Tetragonal Mg4Ga4PN3 from first principles

This crystal was built from MgGaN (P4/nmm; itself a constructed crystal) by replacing 25% of the N by P in an ordered pattern.

Structure relaxed by r2SCAN in a DFT program. Relaxed separately: the hybrid HSE06, PBEsol and the machine-learned potential PET-OMAD-S.

Computing times, on virtual CPUs of a shared AMD EPYC server
Method | k-points | One run
r2SCAN | 7×7×7 | 79 s on 1 CPU
PBEsol | 7×7×7 | 49 s on 1 CPU
HSE06 | 7×7×7 | 77 s on 8 CPUs
PET-OMAD-S | n/a | under 1 s on 1 CPU
One run is the wall time to compute the 12-atom cell from scratch, at fixed geometry with those k-points, plus any analysis of its bands, orbitals and charges, which differs between methods.

A machine-learned potential finds that this structure, once disturbed, distorts and gains at least 42 meV per atom. The formation energy's elemental references include orthorhombic P. HSE06 tends to make a metal's bands too wide and its moments too large, so a GGA is often nearer to measurement. The density of states is a broadened average over interpolated bands, and can be 20% or more from the value at the Fermi level itself.

data_Mg4Ga4PN3
_symmetry_space_group_name_H-M 'I4mm'
_symmetry_Int_Tables_number 107
_cell_length_a 4.727
_cell_length_b 4.727
_cell_length_c 15.548
_cell_angle_alpha 90
_cell_angle_beta 90
_cell_angle_gamma 90
loop_
_atom_site_label
_atom_site_fract_x
_atom_site_fract_y
_atom_site_fract_z
P1 0 0 0.1589
N1 0 0 0.6749
N2 0 0.5 0.3311
Mg1 0 0 0.8133
Mg2 0 0 0.3246
Mg3 0 0.5 0.1958
Ga1 0 0 0.0165
Ga2 0 0 0.5557
Ga3 0 0.5 0.4511

Formation energy (eV/atom): r2SCAN gives −0.431, HSE06 gives −0.338, PBEsol gives −0.380, PET-OMAD-S gives −0.389
Volume per atom (Å³): r2SCAN gives 14.47, HSE06 gives 14.54, PBEsol gives 14.40, PET-OMAD-S gives 14.35
Density of states within 0.4 eV of E_F (states/eV per atom): r2SCAN gives 0.14, HSE06 gives 0.08, PBEsol gives 0.18

It has no band gap in r2SCAN, and the states at the Fermi level are mainly Ga p and N p. It has none in HSE06 either.

At 0 K, r2SCAN finds a vibration that is very soft or unstable.